Relaxed crystal structures

Rb3NaV2O7 (C2/m), relaxed in r2SCAN:
{"group": "C2/m", "cell": {"a": 10.557, "b": 6.048, "c": 7.227, "beta": 100.14}, "sites": [["Rb", "2a", 0, 0, 0], ["Rb", "4i", 0.3181, 0, 0.2939], ["Na", "2c", 0, 0, 0.5], ["V", "4i", 0.3779, 0, 0.787], ["O", "2b", 0, 0.5, 0], ["O", "4i", 0.2283, 0, 0.836], ["O", "8j", 0.0973, 0.2717, 0.3355]]}

VO(PO4) (Cc), relaxed in r2SCAN:
{"group": "Cc", "cell": {"a": 7.24, "b": 6.944, "c": 7.654, "beta": 121.81}, "sites": [["V", "4a", 0, 0.5191, 0.043], ["P", "4a", 0.001, 0.1252, 0.2524], ["O", "4a", 0.1994, -0.0056, 0.3414], ["O", "4a", 0.7998, -0.0041, 0.1487], ["O", "4a", -0.005, 0.2563, 0.0862], ["O", "4a", 1.0051, 0.2456, 0.4221], ["O", "4a", -0.0001, 0.5949, 0.2364]]}

VO2F (Cc), relaxed in r2SCAN:
{"group": "Cc", "cell": {"a": 8.883, "b": 4.977, "c": 5.327, "beta": 124.47}, "sites": [["V", "4a", 0.003, 0.2617, 0.065], ["O", "4a", 0.9606, 0.0468, 0.246], ["O", "4a", 0.047, 0.5399, 0.2558], ["F", "4a", 0.253, 0.1536, 0.2493]]}

VO2F (Cc), relaxed in LDA:
{"group": "Cc", "cell": {"a": 8.714, "b": 4.923, "c": 5.116, "beta": 123.56}, "sites": [["V", "4a", 0.036, 0.2654, 0.047], ["F", "4a", 0.9471, 0.0358, 0.2392], ["O", "4a", 0.0446, 0.5364, 0.2621], ["O", "4a", 0.245, 0.1578, 0.252]]}

V2MoO8 (Cm), relaxed in r2SCAN:
{"group": "Cm", "cell": {"a": 18.857, "b": 3.633, "c": 4.26, "beta": 89.99}, "sites": [["Mo", "2a", 0, 0, 0.09], ["V", "2a", 0.1899, 0, 0.1089], ["V", "2a", 0.8111, 0, 0.892], ["O", "2a", 0.0001, 0, 0.4862], ["O", "2a", 0.5008, 0, 0.9867], ["O", "2a", 0.1888, 0, 0.4787], ["O", "2a", 0.8136, 0, 0.5223], ["O", "2a", 0.0992, 0, 0.0071], ["O", "2a", 0.9017, 0, 0.0034], ["O", "2a", 0.2921, 0, -0.0095], ["O", "2a", 0.7095, 0, 0.0087]]}

V2MoO8 (P1), relaxed in r2SCAN:
{"group": "P1", "cell": {"a": 9.557, "b": 3.659, "c": 4.245, "alpha": 89.45, "beta": 90.04, "gamma": 101.03}, "sites": [["Mo", "1a", 0, 0.03, 0.09], ["V", "1a", 0.38, 0.156, 0.1087], ["V", "1a", 0.6219, 0.7768, 0.8933], ["O", "1a", 0.0003, 0.02, 0.4884], ["O", "1a", 0.0012, 0.5016, 0.9866], ["O", "1a", 0.3772, 0.1519, 0.4798], ["O", "1a", 0.6267, 0.782, 0.5222], ["O", "1a", 0.1978, 0.071, 0.0053], ["O", "1a", 0.8038, 0.8742, 0.0041], ["O", "1a", 0.5842, 0.2592, 0.9896], ["O", "1a", 0.4186, 0.6764, 0.011]]}

V2WO8 (Cm), relaxed in r2SCAN:
{"group": "Cm", "cell": {"a": 18.967, "b": 3.665, "c": 4.107, "beta": 90.12}, "sites": [["V", "2a", 0, 0, 0], ["V", "2a", 0.3792, 0, 0.2067], ["W", "2a", 0.1893, 0, 0.1815], ["O", "2a", 0.0016, 0, 0.6159], ["O", "2a", 0.0908, 0, 0.1044], ["O", "2a", 0.1894, 0, 0.6015], ["O", "2a", 0.2884, 0, 0.1089], ["O", "2a", 0.3785, 0, 0.5908], ["O", "2a", 0.4811, 0, 0.0946], ["O", "2a", 0.6897, 0, 0.0919], ["O", "2a", 0.8985, 0, 0.1111]]}

VO2F (Cc), relaxed in r2SCAN:
{"group": "Cc", "cell": {"a": 8.906, "b": 5.058, "c": 5.162, "beta": 122.18}, "sites": [["V", "4a", 0.96, 0.2833, 0.972], ["F", "4a", 0.96, 0.0471, 0.3035], ["O", "4a", 0.0282, 0.5376, 0.276], ["O", "4a", 0.7504, 0.3285, 0.7837]]}

VO2F (P1), relaxed in r2SCAN:
{"group": "P1", "cell": {"a": 5.339, "b": 5.167, "c": 5.075, "alpha": 118.46, "beta": 119.28, "gamma": 92.94}, "sites": [["V", "1a", 0.04, 0.26, 0.06], ["V", "1a", 0.5904, 0.7986, 0.1229], ["O", "1a", 0.3644, 0.9862, 0.1385], ["O", "1a", 0.8497, 0.9302, 0.5703], ["O", "1a", 0.8553, 0.0614, 0.1372], ["O", "1a", 0.8596, 0.4885, 0.0081], ["F", "1a", 0.3452, 0.4163, 0.9789], ["F", "1a", 0.3749, 0.5597, 0.5638]]}

VO2F (Pna21), relaxed in r2SCAN:
{"group": "Pna2_1", "cell": {"a": 5.167, "b": 5.061, "c": 7.509}, "sites": [["V", "4a", 0.9711, 0.033, 0.96], ["F", "4a", 0.3052, 0.7973, 0.9597], ["O", "4a", 0.2132, 0.2875, 0.0275], ["O", "4a", 0.9784, 0.0776, 0.7493]]}

VO2F (P21), relaxed in r2SCAN:
{"group": "P2_1", "cell": {"a": 5.125, "b": 5.118, "c": 3.882, "beta": 91.83}, "sites": [["V", "2a", 0.2304, 0.015, 0.0801], ["O", "2a", 0.0381, 0.2792, 0.0149], ["F", "2a", 0.5477, 0.1864, 0.9998], ["O", "2a", 0.2576, -0.0086, 0.4899]]}
